Relaxed structures: Cc Cu2SiS3(010) on P-4m2 InGaSb2(112) [zincblende (110)]

3 cells of Cu2SiS3(010) on 2 of InGaSb2(112), with [100] along [1-10]; the film is strained by +1.3% and −0.8% in the plane and −0.4% along its normal. The learned potential PET-MAD placed the film on the substrate, for up to three pairs of terminations. DFT then relaxed up to 6 Å on each side of the interface, with the rest of the substrate held and the rest of the film rigid, and the same atoms of each slab alone.

The interface (48 Cu, 20 Ga, 20 In, 72 S, 40 Sb and 24 Si atoms), relaxed in r2SCAN+rVV10:
224
Lattice="6.2857 0 0 0 17.9242 0 0 0 57.6" pbc="T T F"
Sb 1.496 8.559 7.225
Sb 1.496 17.521 7.225
Sb 1.278 4.318 7.376
Sb 1.278 13.28 7.376
In 2.678 1.993 8.067
Ga 2.702 6.405 8.131
In 2.678 10.956 8.067
Ga 2.702 15.367 8.131
Ga 0.04 4.2 9.749
In 0.081 8.692 9.7
Ga 0.04 13.162 9.749
In 0.081 17.654 9.7
Sb 4.767 6.367 9.754
Sb 4.767 15.329 9.754
Sb 4.758 2.045 9.91
Sb 4.758 11.007 9.91
Ga 3.143 1.987 12.04
Sb 1.571 4.149 11.962
In 3.143 6.468 12.04
Ga 3.143 10.949 12.04
Sb 1.571 13.111 11.962
In 3.143 15.43 12.04
Sb 1.571 8.787 12.117
Sb 1.571 17.749 12.117
Sb 4.714 1.944 14.203
Sb 4.714 10.906 14.203
In 0 4.263 14.28
Ga 0 8.745 14.28
In 0 13.226 14.28
Ga 0 17.707 14.28
Sb 4.714 6.583 14.358
Sb 4.714 15.545 14.358
Sb 1.571 8.702 16.443
Sb 1.571 17.664 16.443
In 3.143 2.059 16.52
Ga 3.143 6.54 16.52
In 3.143 11.021 16.52
Ga 3.143 15.502 16.52
Sb 1.571 4.378 16.598
Sb 1.571 13.341 16.598
Sb 4.714 6.498 18.683
Sb 4.714 15.46 18.683
Sb 4.714 2.174 18.838
Ga 0 4.336 18.761
In 0 8.817 18.761
Sb 4.714 11.136 18.838
Ga 0 13.298 18.761
In 0 17.779 18.761
Sb 1.571 4.294 20.923
Sb 1.571 13.256 20.923
Ga 3.143 2.132 21.001
In 3.143 6.613 21.001
Ga 3.143 11.094 21.001
In 3.143 15.575 21.001
Sb 1.571 8.932 21.078
Sb 1.571 17.894 21.078
Sb 4.901 6.662 23.156
Ga 6.256 8.945 23.157
Sb 4.613 11.02 23.191
In 6.22 13.27 23.187
Sb 4.572 2.047 23.288
In 0.049 4.243 23.295
Sb 4.765 15.667 23.315
Ga 6.279 17.905 23.288
Sb 1.708 8.816 25.13
Ga 3.253 6.678 25.159
Ga 2.961 15.519 25.261
Sb 1.509 13.34 25.498
Sb 1.556 17.743 25.517
Sb 1.642 4.612 25.592
In 3.259 11.116 25.695
In 3.185 2.23 25.85
In 0.163 8.476 27.353
Sb 5.429 2.415 27.623
Ga 6.11 5.04 27.554
Sb 4.141 6.734 27.604
Ga 6.138 13.501 27.573
Sb 4.129 15.158 27.613
In 5.891 17.458 27.621
Sb 5.245 11.034 27.694
S 2.513 11.904 29.566
S 0.698 14.629 29.652
S 2.407 2.568 29.78
S 0.541 5.736 29.783
Si 2.792 14.014 29.753
Si 4.434 2.01 29.942
Si 0.442 7.958 29.854
S 4.465 17.776 29.912
Cu 4.378 10.8 30.096
S 4.686 8.582 30.165
Cu 2.411 4.702 30.337
Cu 0.101 16.698 30.302
Cu 1.665 10.995 31.484
S 5.575 2.69 31.6
Cu 5.836 4.911 31.633
S 1.506 8.708 31.552
Cu 5.856 13.97 31.57
S 3.663 14.606 31.584
Cu 1.445 1.964 31.733
S 5.729 11.66 31.791
Cu 3.652 16.841 31.773
S 1.491 17.593 31.847
S 3.668 5.639 31.889
Cu 3.572 7.88 31.935
Cu 4.685 1.968 33.528
Cu 0.59 7.949 33.471
Si 4.657 11.068 33.518
S 2.629 11.613 33.51
Cu 2.642 13.886 33.493
S 2.544 2.804 33.612
Si 2.536 5.057 33.558
S 0.534 5.674 33.55
S 0.5 14.769 33.604
Si 0.434 17.015 33.568
S 4.72 17.623 33.603
S 4.725 8.82 33.674
S 3.652 5.822 35.315
S 5.747 11.797 35.315
S 1.557 17.772 35.315
Si 1.492 2.084 35.407
S 5.771 2.672 35.401
Cu 5.782 4.941 35.448
Si 3.587 8.059 35.407
S 1.58 8.647 35.401
Cu 1.592 10.916 35.448
Si 5.682 14.034 35.407
S 3.676 14.621 35.401
Cu 3.687 16.891 35.448
S 2.572 2.673 37.106
S 4.667 8.648 37.106
S 0.477 14.622 37.106
Cu 2.642 4.941 37.175
Cu 4.737 10.916 37.175
Cu 0.547 16.891 37.175
Cu 4.742 1.956 37.292
Cu 0.552 7.931 37.292
Cu 2.647 13.905 37.292
S 0.476 5.663 37.362
S 2.571 11.637 37.362
S 4.666 17.612 37.362
Cu 1.592 1.953 39.019
Cu 3.688 7.928 39.019
Cu 5.783 13.902 39.019
Si 5.68 5.072 39.06
S 3.673 5.658 39.067
Si 1.49 11.047 39.06
S 5.768 11.633 39.067
Si 3.585 17.022 39.06
S 1.578 17.607 39.067
S 5.749 2.835 39.155
S 1.559 8.81 39.155
S 3.654 14.785 39.155
S 0.509 5.822 40.827
S 2.604 11.797 40.827
S 4.7 17.772 40.827
Si 4.635 2.084 40.92
S 2.628 2.672 40.914
Si 0.444 8.059 40.92
S 4.723 8.647 40.914
Si 2.54 14.034 40.92
S 0.533 14.621 40.914
Cu 2.639 4.941 40.961
Cu 4.734 10.916 40.961
Cu 0.544 16.891 40.961
S 5.715 2.673 42.619
S 1.524 8.648 42.619
S 3.62 14.622 42.619
Cu 5.785 4.941 42.688
Cu 1.594 10.916 42.688
Cu 3.689 16.891 42.688
Cu 1.599 1.956 42.805
Cu 3.695 7.931 42.805
Cu 5.79 13.905 42.805
S 3.619 5.663 42.875
S 5.714 11.637 42.875
S 1.524 17.612 42.875
Cu 4.735 1.953 44.532
Cu 0.545 7.928 44.532
Cu 2.64 13.902 44.532
Si 2.537 5.072 44.572
S 0.53 5.658 44.58
Si 4.633 11.047 44.572
S 2.625 11.633 44.58
Si 0.442 17.022 44.572
S 4.721 17.607 44.58
S 2.606 2.835 44.667
S 4.701 8.81 44.667
S 0.511 14.785 44.667
Si 1.508 2.095 46.448
S 5.778 2.673 46.411
S 3.639 5.827 46.353
Si 3.604 8.07 46.448
S 1.588 8.648 46.411
S 5.734 11.801 46.353
Si 5.699 14.044 46.448
S 3.683 14.622 46.411
S 1.544 17.776 46.353
Cu 5.776 4.95 46.507
Cu 1.586 10.925 46.507
Cu 3.681 16.9 46.507
S 2.59 2.691 48.131
S 4.685 8.666 48.131
S 0.495 14.641 48.131
Cu 2.689 4.991 48.313
Cu 4.784 10.966 48.313
Cu 0.594 16.941 48.313
Cu 4.824 2.095 48.419
S 0.471 5.718 48.41
Cu 0.634 8.07 48.419
S 2.566 11.693 48.41
Cu 2.729 14.045 48.419
S 4.662 17.667 48.41
Cu 1.158 1.701 49.523
Cu 3.254 7.676 49.523
Cu 5.349 13.65 49.523
Si 5.372 4.682 49.578
Si 1.181 10.657 49.578
Si 3.277 16.631 49.578
S 3.674 5.618 50.285
S 5.769 11.593 50.285
S 1.578 17.567 50.285
S 5.717 2.817 50.392
S 1.527 8.791 50.392
S 3.622 14.766 50.392

The strained slab of Cc Cu2SiS3(010) alone (48 Cu, 72 S and 24 Si atoms), relaxed in r2SCAN+rVV10:
144
Lattice="6.2857 0 0 0 17.9242 0 0 0 34.56" pbc="T T F"
S 0.478 5.788 6.866
S 2.574 11.763 6.866
S 4.669 17.737 6.866
S 2.599 2.599 6.997
S 4.694 8.573 6.997
S 0.504 14.548 6.997
Si 4.306 1.669 7.725
Cu 2.212 4.672 7.714
Si 0.116 7.644 7.725
Cu 4.308 10.646 7.714
Si 2.211 13.618 7.725
Cu 0.117 16.621 7.714
Cu 5.844 5.118 8.831
Cu 1.654 11.093 8.831
Cu 3.749 17.067 8.831
S 5.703 2.75 8.85
S 1.513 8.725 8.85
S 3.608 14.7 8.85
Cu 1.597 1.978 8.958
Cu 3.693 7.953 8.958
Cu 5.788 13.927 8.958
S 3.615 5.661 9.144
S 5.71 11.636 9.144
S 1.519 17.611 9.144
Cu 4.747 1.96 10.755
Si 2.542 5.072 10.842
Cu 0.557 7.935 10.755
Si 4.637 11.047 10.842
Cu 2.652 13.909 10.755
Si 0.447 17.022 10.842
S 2.582 2.824 10.923
S 0.526 5.652 10.859
S 4.677 8.799 10.923
S 2.622 11.627 10.859
S 0.487 14.774 10.923
S 4.717 17.602 10.859
S 3.644 5.811 12.61
S 5.74 11.785 12.61
S 1.549 17.76 12.61
Si 1.484 2.073 12.702
S 5.763 2.66 12.696
Cu 5.774 4.93 12.743
Si 3.58 8.047 12.702
S 1.573 8.635 12.696
Cu 1.584 10.905 12.743
Si 5.675 14.022 12.702
S 3.668 14.61 12.696
Cu 3.679 16.879 12.743
S 2.564 2.661 14.401
S 4.66 8.636 14.401
S 0.469 14.611 14.401
Cu 2.634 4.929 14.47
Cu 4.729 10.904 14.47
Cu 0.539 16.879 14.47
Cu 4.735 1.944 14.587
Cu 0.544 7.919 14.587
Cu 2.639 13.894 14.587
S 0.468 5.651 14.657
S 2.564 11.626 14.657
S 4.659 17.6 14.657
Cu 1.585 1.941 16.314
Cu 3.68 7.916 16.314
Cu 5.775 13.89 16.314
S 5.741 2.824 16.45
Si 5.672 5.061 16.355
S 3.665 5.646 16.362
S 1.551 8.798 16.45
Si 1.482 11.035 16.355
S 5.76 11.621 16.362
S 3.646 14.773 16.45
Si 3.577 17.01 16.355
S 1.57 17.596 16.362
S 0.501 5.811 18.122
S 2.597 11.785 18.122
S 4.692 17.76 18.122
Si 4.627 2.073 18.214
S 2.62 2.66 18.209
Si 0.437 8.047 18.214
S 4.715 8.635 18.209
Si 2.532 14.022 18.214
S 0.525 14.61 18.209
Cu 2.631 4.93 18.255
Cu 4.727 10.905 18.255
Cu 0.536 16.879 18.255
S 5.707 2.661 19.913
S 1.517 8.636 19.913
S 3.612 14.611 19.913
Cu 5.777 4.929 19.982
Cu 1.587 10.904 19.982
Cu 3.682 16.879 19.982
Cu 1.592 1.944 20.1
Cu 3.687 7.919 20.1
Cu 5.782 13.894 20.1
S 3.611 5.651 20.169
S 5.706 11.626 20.169
S 1.516 17.6 20.169
Cu 4.728 1.941 21.827
Cu 0.537 7.916 21.827
Cu 2.632 13.89 21.827
Si 2.53 5.061 21.867
S 0.522 5.646 21.875
Si 4.625 11.035 21.867
S 2.618 11.621 21.875
Si 0.434 17.01 21.867
S 4.713 17.596 21.875
S 2.599 2.824 21.962
S 4.694 8.798 21.962
S 0.503 14.773 21.962
S 3.631 5.815 23.648
S 5.726 11.79 23.648
S 1.536 17.765 23.648
Si 1.501 2.083 23.742
S 5.771 2.661 23.706
Si 3.596 8.058 23.742
S 1.58 8.636 23.706
Si 5.691 14.033 23.742
S 3.676 14.611 23.706
Cu 5.768 4.939 23.802
Cu 1.578 10.914 23.802
Cu 3.673 16.888 23.802
S 2.582 2.679 25.426
S 4.678 8.654 25.426
S 0.487 14.629 25.426
Cu 2.681 4.979 25.608
Cu 4.776 10.954 25.608
Cu 0.586 16.929 25.608
Cu 4.816 2.083 25.714
S 0.464 5.706 25.705
Cu 0.626 8.058 25.714
S 2.559 11.681 25.705
Cu 2.721 14.033 25.714
S 4.654 17.656 25.705
Cu 1.151 1.689 26.818
Cu 3.246 7.664 26.818
Cu 5.341 13.639 26.818
Si 5.364 4.67 26.873
Si 1.174 10.645 26.873
Si 3.269 16.62 26.873
S 3.666 5.606 27.58
S 5.761 11.581 27.58
S 1.571 17.556 27.58
S 5.71 2.805 27.686
S 1.519 8.78 27.686
S 3.614 14.755 27.686
